Relaxed structures from a DFT study of N on an outer site of S in free-standing monolayer TiS3

They can include metastable forms and reference structures, such as a clean host or a free molecule. Learned potentials proposed many of the starting structures, and made any amorphous part.

A slab (NS143Ti48, charge +1), relaxed in rev-vdW-DF2:
192
Lattice="20.3789 0 0 0 19.9702 0 0 0 22" pbc="T T F"
S 0.003 1.453 8.142
S 3.393 1.454 8.141
S 6.811 1.479 8.105
S 10.195 1.47 8.122
S 13.581 1.47 8.122
S 16.965 1.478 8.106
S 6.803 3.536 8.122
S 10.193 3.527 8.121
S 13.582 3.527 8.121
S 16.972 3.535 8.122
S 10.187 6.462 8.147
S 13.589 6.462 8.147
S 10.186 8.518 8.148
S 13.589 8.518 8.148
S 6.792 16.419 8.141
S 10.19 16.426 8.129
S 13.585 16.426 8.13
S 16.982 16.42 8.142
S 0.005 18.483 8.148
S 3.391 18.483 8.148
S 6.802 18.475 8.125
S 10.192 18.483 8.126
S 13.583 18.483 8.126
S 16.974 18.476 8.125
S 0.011 3.508 8.153
S 3.385 3.508 8.152
S 0.003 6.448 8.168
S 3.394 6.448 8.168
S 6.786 6.461 8.155
S 16.989 6.461 8.155
S 0.005 8.503 8.17
S 3.391 8.503 8.17
S 6.783 8.516 8.161
S 16.992 8.515 8.162
S 0.004 11.443 8.176
S 3.392 11.443 8.176
S 6.784 11.441 8.166
S 10.186 11.442 8.155
S 13.589 11.442 8.155
S 16.991 11.441 8.167
S 0.005 13.498 8.176
S 3.392 13.498 8.176
S 6.785 13.495 8.165
S 10.186 13.497 8.155
S 13.59 13.497 8.155
S 16.991 13.495 8.165
S 0.003 16.43 8.18
S 3.392 16.43 8.18
Ti 5.121 2.498 9.61
Ti 8.504 2.501 9.62
Ti 11.888 2.499 9.621
Ti 15.271 2.5 9.621
Ti 18.655 2.497 9.612
Ti 8.491 7.488 9.648
Ti 11.888 7.489 9.644
Ti 15.285 7.487 9.649
Ti 5.117 17.457 9.64
Ti 8.504 17.453 9.631
Ti 11.887 17.457 9.627
Ti 15.271 17.454 9.631
Ti 18.658 17.458 9.64
Ti 1.698 2.479 9.669
Ti 1.698 7.472 9.67
Ti 5.092 7.478 9.665
Ti 18.683 7.477 9.665
Ti 1.698 12.469 9.679
Ti 5.092 12.469 9.672
Ti 8.49 12.469 9.656
Ti 11.888 12.47 9.651
Ti 15.285 12.469 9.656
Ti 18.684 12.469 9.672
Ti 1.698 17.458 9.679
S 5.171 0.004 10.469
S 18.604 0.003 10.472
S 5.097 4.976 10.542
S 8.495 4.989 10.532
S 11.888 4.99 10.529
S 15.281 4.989 10.532
S 18.679 4.976 10.543
S 11.888 9.979 10.548
S 8.492 14.968 10.545
S 11.888 14.97 10.54
S 15.283 14.969 10.545
S 1.697 19.93 10.492
S 8.501 19.963 10.506
S 11.886 19.964 10.506
S 15.271 19.963 10.506
S 1.698 4.952 10.558
S 1.698 9.969 10.568
S 5.089 9.972 10.565
S 8.489 9.978 10.553
S 15.287 9.978 10.553
S 18.686 9.971 10.565
S 1.698 14.981 10.577
S 5.093 14.975 10.562
S 18.683 14.975 10.562
S 3.44 2.465 11.414
S 6.809 2.491 11.407
S 10.194 2.492 11.406
S 13.581 2.492 11.406
S 16.966 2.49 11.407
S 20.336 2.465 11.415
S 6.796 7.477 11.435
S 10.191 7.484 11.426
S 13.585 7.483 11.426
S 16.98 7.477 11.435
S 6.795 12.474 11.442
S 10.191 12.475 11.433
S 13.585 12.475 11.433
S 16.981 12.474 11.442
S 3.422 17.481 11.445
S 6.81 17.469 11.418
S 10.195 17.47 11.412
S 13.581 17.47 11.412
S 16.966 17.469 11.419
S 20.354 17.481 11.445
S 0.005 7.457 11.451
S 3.392 7.457 11.45
S 0.003 12.475 11.458
S 3.394 12.475 11.458
Ti 3.611 19.964 12.24
Ti 20.167 19.965 12.245
Ti 6.866 0.016 12.301
Ti 10.209 0.01 12.297
Ti 13.566 0.01 12.297
Ti 16.909 0.016 12.302
Ti 3.401 4.944 12.334
Ti 20.374 4.944 12.335
Ti 6.802 4.984 12.316
Ti 10.193 4.992 12.311
Ti 13.582 4.991 12.311
Ti 16.974 4.983 12.317
Ti 0.001 9.964 12.348
Ti 3.396 9.964 12.348
Ti 6.794 9.973 12.338
Ti 10.19 9.978 12.329
Ti 13.585 9.978 12.329
Ti 16.981 9.973 12.338
Ti 6.801 14.971 12.332
Ti 10.193 14.972 12.322
Ti 13.583 14.972 12.322
Ti 16.975 14.971 12.332
Ti 3.402 14.973 12.354
Ti 20.374 14.973 12.354
N 1.7 0.372 12.745
S 5.065 1.019 13.844
S 8.497 1.029 13.821
S 11.887 1.029 13.81
S 15.278 1.029 13.822
S 18.709 1.019 13.847
S 1.698 3.816 13.757
S 5.119 3.942 13.827
S 18.656 3.942 13.827
S 8.504 3.954 13.807
S 11.887 3.958 13.807
S 15.271 3.954 13.807
S 5.093 5.996 13.816
S 8.492 6.009 13.818
S 11.888 6.014 13.815
S 15.283 6.009 13.819
S 18.683 5.996 13.816
S 1.698 8.916 13.827
S 5.101 8.939 13.841
S 8.497 8.947 13.831
S 11.888 8.949 13.827
S 15.278 8.947 13.831
S 18.674 8.939 13.841
S 5.096 10.995 13.841
S 8.493 11.002 13.833
S 11.888 11.005 13.829
S 15.283 11.002 13.833
S 18.68 10.995 13.841
S 5.11 13.939 13.831
S 8.501 13.945 13.824
S 11.888 13.946 13.82
S 15.274 13.945 13.825
S 18.665 13.939 13.832
S 1.699 16.04 13.821
S 8.494 16.001 13.828
S 11.888 16.002 13.823
S 15.281 16.001 13.828
S 5.21 18.933 13.795
S 8.545 18.941 13.787
S 11.886 18.941 13.786
S 15.227 18.941 13.787
S 18.56 18.934 13.797
S 1.69 19.073 13.805
S 1.699 5.874 13.895
S 1.698 10.974 13.861
S 1.698 13.976 13.869
S 5.098 15.995 13.851
S 18.678 15.995 13.851

A slab (NS143Ti48, net moment 1 μB), relaxed in rev-vdW-DF2:
192
Lattice="20.3789 0 0 0 19.9702 0 0 0 22" pbc="T T F"
S 3.402 3.517 8.048
S 20.375 3.516 8.049
S 3.399 1.458 8.057
S 6.799 1.455 8.084
S 10.19 1.452 8.103
S 13.583 1.452 8.102
S 16.974 1.454 8.086
S 20.372 1.458 8.058
S 6.806 3.512 8.077
S 10.194 3.508 8.097
S 13.583 3.509 8.098
S 16.971 3.512 8.077
S 0.001 6.452 8.098
S 3.395 6.452 8.097
S 6.788 6.453 8.099
S 10.187 6.452 8.096
S 13.588 6.452 8.096
S 16.987 6.452 8.1
S 0.001 8.509 8.102
S 3.396 8.509 8.102
S 6.789 8.51 8.102
S 10.189 8.509 8.098
S 13.587 8.509 8.099
S 16.987 8.509 8.102
S -0.001 11.436 8.112
S 3.397 11.436 8.112
S 6.792 11.445 8.111
S 10.189 11.448 8.111
S 13.587 11.448 8.111
S 16.984 11.445 8.111
S 0.003 13.492 8.114
S 3.394 13.493 8.113
S 6.786 13.502 8.116
S 10.187 13.504 8.112
S 13.589 13.504 8.112
S 16.99 13.502 8.117
S 3.412 16.413 8.069
S 6.8 16.437 8.103
S 10.191 16.438 8.118
S 13.583 16.438 8.118
S 16.973 16.436 8.104
S 20.361 16.412 8.07
S 3.402 18.471 8.071
S 6.787 18.492 8.111
S 10.187 18.493 8.113
S 13.59 18.493 8.114
S 16.989 18.492 8.111
S 20.375 18.47 8.071
Ti 1.698 2.484 9.549
Ti 5.085 2.484 9.564
Ti 8.484 2.482 9.594
Ti 11.887 2.482 9.602
Ti 15.29 2.482 9.594
Ti 18.689 2.484 9.565
Ti 1.698 7.475 9.6
Ti 5.089 7.475 9.602
Ti 8.488 7.478 9.597
Ti 11.888 7.478 9.596
Ti 15.288 7.478 9.597
Ti 18.687 7.475 9.602
Ti 1.698 12.464 9.613
Ti 5.089 12.469 9.615
Ti 8.488 12.474 9.611
Ti 11.888 12.476 9.61
Ti 15.288 12.474 9.611
Ti 18.686 12.469 9.615
Ti 1.697 17.443 9.554
Ti 5.077 17.464 9.597
Ti 8.482 17.469 9.612
Ti 11.887 17.47 9.616
Ti 15.293 17.469 9.612
Ti 18.697 17.464 9.597
S 1.698 19.916 10.396
S 5.079 0.002 10.482
S 18.696 0.001 10.484
S 1.698 4.975 10.47
S 5.092 4.979 10.479
S 8.49 4.982 10.488
S 11.887 4.983 10.492
S 15.284 4.982 10.489
S 18.682 4.978 10.48
S 1.698 9.969 10.508
S 5.091 9.971 10.507
S 8.489 9.976 10.502
S 11.888 9.976 10.5
S 15.287 9.975 10.502
S 18.685 9.971 10.507
S 1.698 14.957 10.492
S 5.092 14.968 10.503
S 8.489 14.97 10.51
S 11.888 14.97 10.512
S 15.287 14.97 10.51
S 18.683 14.968 10.504
S 8.486 19.961 10.507
S 11.887 19.96 10.513
S 15.288 19.961 10.507
S 0.009 2.488 11.323
S 3.388 2.488 11.323
S 6.778 2.488 11.354
S 10.184 2.487 11.371
S 13.59 2.487 11.371
S 16.998 2.487 11.355
S 0.007 7.464 11.379
S 3.39 7.464 11.379
S 6.791 7.476 11.372
S 10.188 7.479 11.37
S 13.587 7.479 11.371
S 16.985 7.476 11.373
S 0.005 12.47 11.391
S 3.392 12.471 11.391
S 6.79 12.471 11.386
S 10.188 12.472 11.384
S 13.587 12.472 11.384
S 16.986 12.471 11.386
S 0.025 17.462 11.357
S 3.372 17.462 11.356
S 6.775 17.468 11.375
S 10.185 17.467 11.386
S 13.591 17.466 11.386
S 17 17.468 11.376
Ti 0.109 0.009 12.293
Ti 3.288 0.009 12.29
Ti 6.735 -0.001 12.262
Ti 17.04 -0.001 12.262
Ti 0.013 4.932 12.257
Ti 3.383 4.933 12.256
Ti 6.783 4.973 12.257
Ti 10.186 4.981 12.265
Ti 13.589 4.981 12.265
Ti 16.992 4.972 12.258
Ti 0.002 9.966 12.282
Ti 3.395 9.966 12.282
Ti 6.791 9.971 12.278
Ti 10.189 9.974 12.274
Ti 13.587 9.974 12.275
Ti 16.985 9.971 12.279
Ti 0.009 14.99 12.275
Ti 3.388 14.991 12.274
Ti 6.784 14.977 12.28
Ti 10.186 14.972 12.285
Ti 13.59 14.972 12.285
Ti 16.992 14.977 12.281
Ti 10.173 19.965 12.28
Ti 13.602 19.965 12.281
N 1.699 0.757 13.19
S 1.698 3.812 13.699
S 5.078 5.99 13.745
S 18.698 5.99 13.745
S 1.698 16.075 13.729
S 5.034 1.027 13.762
S 8.463 1.024 13.767
S 11.887 1.023 13.777
S 15.313 1.023 13.768
S 18.741 1.027 13.763
S 5.1 3.934 13.762
S 8.491 3.949 13.758
S 15.283 3.949 13.759
S 18.674 3.934 13.762
S 11.887 3.954 13.762
S 1.699 5.882 13.804
S 8.48 6.005 13.761
S 11.888 6.009 13.765
S 15.295 6.005 13.762
S 1.699 8.927 13.772
S 5.097 8.939 13.78
S 8.493 8.942 13.774
S 11.888 8.944 13.771
S 15.282 8.942 13.774
S 18.678 8.939 13.781
S 1.698 10.986 13.787
S 5.094 10.996 13.78
S 8.491 10.999 13.777
S 11.888 11 13.775
S 15.285 10.999 13.777
S 18.681 10.997 13.779
S 8.484 13.945 13.78
S 11.888 13.943 13.783
S 15.291 13.945 13.781
S 1.699 14.009 13.812
S 5.086 13.953 13.774
S 18.69 13.953 13.775
S 5.091 16.01 13.778
S 8.488 16.002 13.782
S 11.888 15.999 13.784
S 15.287 16.002 13.782
S 18.685 16.011 13.777
S 5.053 18.945 13.769
S 8.461 18.941 13.766
S 11.886 18.939 13.779
S 15.312 18.941 13.766
S 18.718 18.945 13.772
S 1.695 19.167 13.952

A slab (NS143Ti48, charge -1), relaxed in rev-vdW-DF2:
192
Lattice="20.3789 0 0 0 19.9702 0 0 0 22" pbc="T T F"
S 3.405 3.524 8.047
S 20.373 3.524 8.045
S 3.4 1.464 8.052
S 6.798 1.459 8.082
S 10.19 1.456 8.101
S 13.583 1.457 8.1
S 16.974 1.459 8.081
S 20.372 1.464 8.05
S 6.807 3.517 8.079
S 10.194 3.514 8.1
S 13.582 3.514 8.099
S 16.971 3.518 8.077
S 0.001 6.451 8.1
S 3.394 6.452 8.1
S 6.786 6.451 8.102
S 10.187 6.451 8.099
S 13.587 6.451 8.099
S 16.987 6.451 8.102
S 0.001 8.51 8.102
S 3.396 8.51 8.103
S 6.789 8.509 8.102
S 10.188 8.509 8.1
S 13.587 8.509 8.1
S 16.986 8.509 8.102
S 0 11.434 8.104
S 3.397 11.434 8.103
S 6.791 11.443 8.102
S 10.189 11.445 8.102
S 13.587 11.445 8.102
S 16.984 11.443 8.102
S 0.003 13.493 8.099
S 3.395 13.493 8.1
S 6.787 13.501 8.103
S 10.187 13.503 8.099
S 13.589 13.503 8.099
S 16.989 13.501 8.103
S 3.412 16.417 8.055
S 6.8 16.44 8.089
S 10.191 16.441 8.103
S 13.583 16.44 8.103
S 16.973 16.439 8.088
S 20.362 16.416 8.055
S 3.403 18.476 8.058
S 6.788 18.498 8.099
S 10.187 18.498 8.101
S 13.59 18.497 8.099
S 16.99 18.497 8.096
S 20.376 18.476 8.056
Ti 1.698 2.489 9.544
Ti 1.698 17.448 9.544
Ti 5.084 2.486 9.566
Ti 8.484 2.484 9.596
Ti 11.887 2.484 9.604
Ti 15.291 2.485 9.595
Ti 18.69 2.486 9.564
Ti 1.698 7.477 9.603
Ti 5.087 7.476 9.606
Ti 8.487 7.479 9.601
Ti 11.887 7.479 9.601
Ti 15.288 7.479 9.601
Ti 18.687 7.476 9.606
Ti 1.699 12.467 9.603
Ti 5.089 12.471 9.606
Ti 8.487 12.475 9.602
Ti 11.888 12.476 9.601
Ti 15.289 12.475 9.602
Ti 18.687 12.471 9.606
Ti 5.077 17.467 9.586
Ti 8.482 17.471 9.601
Ti 11.888 17.472 9.604
Ti 15.294 17.471 9.599
Ti 18.698 17.467 9.584
S 1.698 19.926 10.382
S 5.079 0.006 10.472
S 18.696 0.005 10.47
S 1.698 4.979 10.468
S 5.092 4.98 10.48
S 8.491 4.984 10.49
S 11.887 4.985 10.494
S 15.284 4.984 10.489
S 18.682 4.98 10.48
S 1.698 9.971 10.5
S 5.091 9.973 10.499
S 8.489 9.977 10.495
S 11.887 9.978 10.494
S 15.286 9.977 10.495
S 18.684 9.973 10.499
S 1.699 14.96 10.472
S 5.093 14.97 10.484
S 8.49 14.971 10.492
S 11.888 14.971 10.495
S 15.286 14.972 10.492
S 18.682 14.97 10.484
S 8.488 19.963 10.498
S 11.888 19.962 10.503
S 15.287 19.964 10.495
S 0.01 2.489 11.324
S 3.385 2.489 11.325
S 0.024 17.465 11.347
S 3.373 17.465 11.348
S 6.778 2.488 11.358
S 10.185 2.489 11.374
S 13.591 2.489 11.373
S 16.998 2.489 11.356
S 0.006 7.466 11.384
S 3.389 7.466 11.384
S 6.79 7.478 11.377
S 10.188 7.481 11.375
S 13.586 7.481 11.375
S 16.984 7.478 11.377
S 0.005 12.473 11.383
S 3.392 12.473 11.383
S 6.79 12.472 11.378
S 10.189 12.474 11.376
S 13.587 12.474 11.376
S 16.985 12.473 11.378
S 6.776 17.469 11.365
S 10.185 17.467 11.375
S 13.591 17.467 11.375
S 17 17.469 11.363
Ti 0.111 0.008 12.285
Ti 3.285 0.009 12.285
Ti 6.733 -0.001 12.253
Ti 17.042 -0.001 12.251
Ti 0.014 4.933 12.257
Ti 3.382 4.933 12.257
Ti 6.782 4.972 12.259
Ti 10.185 4.982 12.267
Ti 13.59 4.982 12.267
Ti 16.993 4.973 12.259
Ti 0.003 9.969 12.276
Ti 3.394 9.969 12.276
Ti 6.79 9.974 12.272
Ti 10.188 9.977 12.269
Ti 13.587 9.977 12.269
Ti 16.985 9.975 12.272
Ti 0.01 14.996 12.256
Ti 3.387 14.996 12.256
Ti 6.783 14.98 12.263
Ti 10.186 14.974 12.268
Ti 13.59 14.974 12.268
Ti 16.993 14.98 12.263
Ti 10.173 19.965 12.271
Ti 13.603 19.965 12.27
N 1.697 0.759 13.182
S 1.697 3.81 13.702
S 5.077 5.992 13.747
S 18.698 5.993 13.746
S 1.698 16.081 13.712
S 5.032 1.027 13.756
S 8.463 1.021 13.763
S 11.889 1.021 13.772
S 15.315 1.021 13.761
S 18.743 1.027 13.754
S 5.099 3.935 13.767
S 8.49 3.949 13.762
S 15.284 3.948 13.761
S 18.674 3.936 13.767
S 11.887 3.953 13.766
S 1.698 5.882 13.808
S 8.479 6.006 13.765
S 11.887 6.011 13.769
S 15.296 6.006 13.766
S 1.698 8.93 13.769
S 5.097 8.944 13.779
S 8.493 8.947 13.772
S 11.888 8.948 13.77
S 15.282 8.947 13.771
S 18.678 8.945 13.779
S 1.698 10.992 13.782
S 5.094 11.003 13.773
S 8.491 11.005 13.771
S 11.887 11.006 13.77
S 15.285 11.005 13.772
S 18.682 11.004 13.772
S 8.484 13.947 13.766
S 11.888 13.945 13.769
S 15.292 13.947 13.766
S 1.699 14.013 13.795
S 5.085 13.957 13.759
S 18.691 13.958 13.76
S 5.091 16.015 13.761
S 8.488 16.005 13.767
S 11.888 16.002 13.768
S 15.288 16.005 13.766
S 18.685 16.016 13.759
S 5.055 18.943 13.765
S 8.463 18.937 13.758
S 11.888 18.936 13.769
S 15.313 18.938 13.756
S 18.718 18.943 13.765
S 1.698 19.172 13.955
